Relaxed surfaces of Nd2S3 (Pnma)

Miller indices refer to the conventional cell with roughly a = 7.5 Å, b = 4.1 Å, c = 15.7 Å. A slab's termination, or an adsorbate's site, needn't be the most stable one. Unless it was free, the lattice is the bulk crystal's, which may come from another functional.

A (010) slab (48 Nd and 72 S atoms), relaxed in r2SCAN+rVV10 with the first 40 atoms held:
120
Lattice="14.7377 0 0 0 15.3946 0 0 0 25.5152" pbc="T T F"
Nd 5.41 0.679 11.758
Nd 12.779 0.679 11.758
S 0.927 1.031 11.758
S 8.296 1.031 11.758
S 6.292 3.374 11.758
S 13.661 3.374 11.758
S 2.608 4.323 11.758
S 9.977 4.323 11.758
S 4.612 6.666 11.758
S 11.981 6.666 11.758
Nd 1.726 7.018 11.758
Nd 9.094 7.018 11.758
S 7.321 9.393 11.758
S 14.69 9.393 11.758
Nd 2.634 10.837 11.758
Nd 10.003 10.837 11.758
Nd 6.319 12.255 11.758
Nd 13.687 12.255 11.758
S 3.637 13.699 11.758
S 11.006 13.699 11.758
S 3.732 1.695 13.757
S 11.101 1.695 13.757
Nd 1.05 3.139 13.757
Nd 8.419 3.139 13.757
Nd 4.735 4.558 13.757
Nd 12.104 4.558 13.757
S 0.048 6.002 13.757
S 7.416 6.002 13.757
Nd 5.643 8.377 13.757
Nd 13.012 8.377 13.757
S 2.757 8.728 13.757
S 10.126 8.728 13.757
S 4.761 11.071 13.757
S 12.13 11.071 13.757
S 1.076 12.021 13.757
S 8.445 12.021 13.757
S 6.442 14.363 13.757
S 13.81 14.363 13.757
Nd 1.959 14.715 13.757
Nd 9.328 14.715 13.757
S 11.537 8.629 6.916
S 0.47 14.343 6.863
S 7.857 14.47 6.888
S 0.436 9.584 7.152
S 7.571 9.677 7.275
S 3.933 13.422 7.321
S 11.311 13.388 7.302
S 4.674 6.963 7.51
Nd 5.537 0.436 7.639
Nd 12.91 0.35 7.633
Nd 1.949 7.009 7.69
Nd 9.165 7.266 7.652
Nd 13.844 12.164 7.743
S 2.619 4.369 7.802
Nd 10.156 10.815 7.799
Nd 6.519 12.283 7.813
S 6.528 2.944 7.863
S 13.873 2.853 7.927
S 10.21 4.776 7.888
Nd 2.737 10.91 7.893
Nd 4.835 4.558 9.434
S 3.639 1.487 9.492
S 10.988 1.537 9.474
S 14.701 6.107 9.502
Nd 12.953 8.379 9.531
Nd 1.952 14.644 9.49
Nd 9.3 14.658 9.52
Nd 12.216 4.33 9.643
S 7.44 6.104 9.611
Nd 5.638 8.354 9.641
Nd 1.144 3.198 9.741
Nd 8.51 3.327 9.691
S 2.75 8.72 9.734
S 4.831 11.061 9.724
S 1.126 11.973 9.731
S 10.107 8.696 9.816
S 12.213 11.065 9.751
S 8.509 11.988 9.764
S 6.451 14.401 9.82
S 13.829 14.375 9.816
S 0.919 1.017 15.698
S 8.291 1.018 15.7
S 6.227 3.406 15.774
S 13.597 3.406 15.771
S 2.505 4.365 15.809
S 9.878 4.367 15.809
S 4.633 6.672 15.797
S 12.01 6.67 15.789
Nd 9.12 7.094 15.847
Nd 6.28 12.169 15.757
Nd 13.644 12.169 15.758
Nd 1.746 7.091 15.863
S 7.282 9.329 15.889
S 14.651 9.33 15.885
Nd 5.436 0.725 15.998
Nd 12.803 0.726 16.003
S 3.734 13.911 16.013
S 11.106 13.912 16.015
Nd 2.571 10.889 16.099
Nd 9.939 10.882 16.087
Nd 4.646 4.505 17.626
Nd 12.016 4.511 17.624
S 0.888 12.491 17.637
S 8.261 12.492 17.634
S 4.785 11.057 17.739
S 12.148 11.054 17.735
Nd 0.856 3.15 17.75
Nd 8.225 3.154 17.752
Nd 5.471 8.429 17.818
Nd 12.839 8.43 17.815
Nd 1.854 14.986 17.875
Nd 9.223 14.987 17.876
S 10.1 8.445 17.987
S 2.726 8.464 17.984
S 3.425 2.021 18.229
S 10.797 2.026 18.227
S 6.987 5.736 18.396
S 14.368 5.742 18.38
S 6.885 0.959 18.627
S 14.253 0.957 18.626

A (010) slab (80 Nd and 120 S atoms), relaxed in r2SCAN+rVV10 with the first 80 atoms held:
200
Lattice="14.7377 0 0 0 15.3946 0 0 0 33.5114" pbc="T T F"
S 3.732 1.695 13.757
S 11.101 1.695 13.757
Nd 1.05 3.139 13.757
Nd 8.419 3.139 13.757
Nd 4.735 4.558 13.757
Nd 12.104 4.558 13.757
S 0.048 6.002 13.757
S 7.416 6.002 13.757
Nd 5.643 8.377 13.757
Nd 13.012 8.377 13.757
S 2.757 8.728 13.757
S 10.126 8.728 13.757
S 4.761 11.071 13.757
S 12.13 11.071 13.757
S 1.076 12.021 13.757
S 8.445 12.021 13.757
S 6.442 14.363 13.757
S 13.81 14.363 13.757
Nd 1.959 14.715 13.757
Nd 9.328 14.715 13.757
Nd 5.41 0.679 15.756
Nd 12.779 0.679 15.756
S 0.927 1.031 15.756
S 8.296 1.031 15.756
S 6.292 3.374 15.756
S 13.661 3.374 15.756
S 2.608 4.323 15.756
S 9.977 4.323 15.756
S 4.612 6.666 15.756
S 11.981 6.666 15.756
Nd 1.726 7.018 15.756
Nd 9.094 7.018 15.756
S 7.321 9.393 15.756
S 14.69 9.393 15.756
Nd 2.634 10.837 15.756
Nd 10.003 10.837 15.756
Nd 6.319 12.255 15.756
Nd 13.687 12.255 15.756
S 3.637 13.699 15.756
S 11.006 13.699 15.756
S 3.732 1.695 17.755
S 11.101 1.695 17.755
Nd 1.05 3.139 17.755
Nd 8.419 3.139 17.755
Nd 4.735 4.558 17.755
Nd 12.104 4.558 17.755
S 0.048 6.002 17.755
S 7.416 6.002 17.755
Nd 5.643 8.377 17.755
Nd 13.012 8.377 17.755
S 2.757 8.728 17.755
S 10.126 8.728 17.755
S 4.761 11.071 17.755
S 12.13 11.071 17.755
S 1.076 12.021 17.755
S 8.445 12.021 17.755
S 6.442 14.363 17.755
S 13.81 14.363 17.755
Nd 1.959 14.715 17.755
Nd 9.328 14.715 17.755
Nd 5.41 0.679 19.754
Nd 12.779 0.679 19.754
S 0.927 1.031 19.754
S 8.296 1.031 19.754
S 6.292 3.374 19.754
S 13.661 3.374 19.754
S 2.608 4.323 19.754
S 9.977 4.323 19.754
S 4.612 6.666 19.754
S 11.981 6.666 19.754
Nd 1.726 7.018 19.754
Nd 9.094 7.018 19.754
S 7.321 9.393 19.754
S 14.69 9.393 19.754
Nd 2.634 10.837 19.754
Nd 10.003 10.837 19.754
Nd 6.319 12.255 19.754
Nd 13.687 12.255 19.754
S 3.637 13.699 19.754
S 11.006 13.699 19.754
S 0.446 14.277 6.823
S 11.512 8.718 6.856
S 7.838 14.42 6.85
S 0.413 9.564 7.163
S 7.542 9.681 7.288
S 3.923 13.415 7.297
S 11.289 13.389 7.288
S 4.709 6.958 7.473
Nd 12.918 0.325 7.598
Nd 5.544 0.423 7.597
Nd 9.189 7.293 7.619
Nd 1.984 7.01 7.651
S 6.59 2.916 7.844
S 2.635 4.368 7.767
Nd 10.115 10.855 7.82
Nd 13.806 12.129 7.755
Nd 6.484 12.27 7.836
S 10.284 4.83 7.913
Nd 2.7 10.931 7.914
S 13.92 2.805 7.956
S 3.651 1.495 9.428
S 11.002 1.546 9.429
Nd 4.874 4.595 9.356
Nd 12.955 8.389 9.431
Nd 1.918 14.64 9.434
S 0.004 6.095 9.458
Nd 9.264 14.672 9.456
S 7.478 6.117 9.574
Nd 5.669 8.391 9.589
Nd 1.192 3.2 9.744
Nd 8.547 3.348 9.685
Nd 12.275 4.331 9.661
S 2.763 8.729 9.7
S 10.095 8.708 9.798
S 4.809 11.076 9.76
S 12.187 11.063 9.781
S 1.102 11.966 9.766
S 8.483 12 9.806
S 13.789 14.334 9.788
S 6.414 14.403 9.806
S 0.95 0.945 11.617
S 8.312 1.019 11.624
S 4.628 6.723 11.641
S 12.048 6.697 11.593
S 14.645 9.361 11.629
S 3.563 13.7 11.636
S 10.941 13.721 11.642
Nd 12.73 0.682 11.677
Nd 5.37 0.768 11.667
S 6.272 3.449 11.667
Nd 1.696 7.013 11.69
Nd 9.117 6.977 11.719
S 7.326 9.39 11.735
S 13.686 3.344 11.814
S 2.635 4.344 11.775
S 10.044 4.303 11.799
Nd 2.655 10.812 11.795
Nd 10.014 10.812 11.788
Nd 6.327 12.284 11.789
Nd 13.686 12.263 11.787
Nd 1.055 3.118 21.719
Nd 8.424 3.118 21.719
Nd 4.712 4.593 21.712
Nd 12.081 4.593 21.712
S 4.712 11.076 21.737
S 12.082 11.076 21.737
S 0.022 6.005 21.792
S 7.391 6.005 21.792
Nd 5.618 8.4 21.79
Nd 12.987 8.4 21.79
S 1.126 11.975 21.815
S 8.495 11.975 21.815
Nd 2.021 14.65 21.848
Nd 9.39 14.65 21.848
S 3.808 1.7 21.876
S 11.177 1.7 21.876
S 2.707 8.68 21.871
S 10.076 8.68 21.872
S 6.442 14.419 21.872
S 13.811 14.419 21.872
S 0.963 1.029 23.715
S 8.332 1.029 23.715
S 6.258 3.411 23.726
S 13.627 3.411 23.726
S 2.535 4.357 23.767
S 9.904 4.357 23.767
S 4.612 6.679 23.82
S 11.981 6.679 23.821
Nd 6.259 12.158 23.757
Nd 13.628 12.158 23.757
Nd 1.691 7.053 23.931
Nd 9.06 7.053 23.932
S 7.238 9.326 23.914
S 14.607 9.326 23.914
Nd 5.475 0.73 24.058
Nd 12.844 0.73 24.058
S 3.745 13.911 24.074
S 11.113 13.911 24.074
Nd 2.543 10.855 24.155
Nd 9.911 10.855 24.155
Nd 4.697 4.493 25.587
Nd 12.066 4.493 25.587
S 0.857 12.529 25.638
S 8.225 12.529 25.638
Nd 0.899 3.174 25.72
Nd 8.268 3.174 25.72
Nd 5.437 8.437 25.847
Nd 12.806 8.437 25.847
S 4.776 11.063 25.764
S 12.145 11.063 25.764
Nd 1.859 15.009 25.913
Nd 9.228 15.009 25.913
S 2.693 8.485 26.017
S 10.063 8.484 26.018
S 3.455 2.039 26.238
S 10.824 2.039 26.238
S 7.048 5.764 26.332
S 14.417 5.763 26.333
S 6.918 1.018 26.666
S 14.287 1.018 26.666
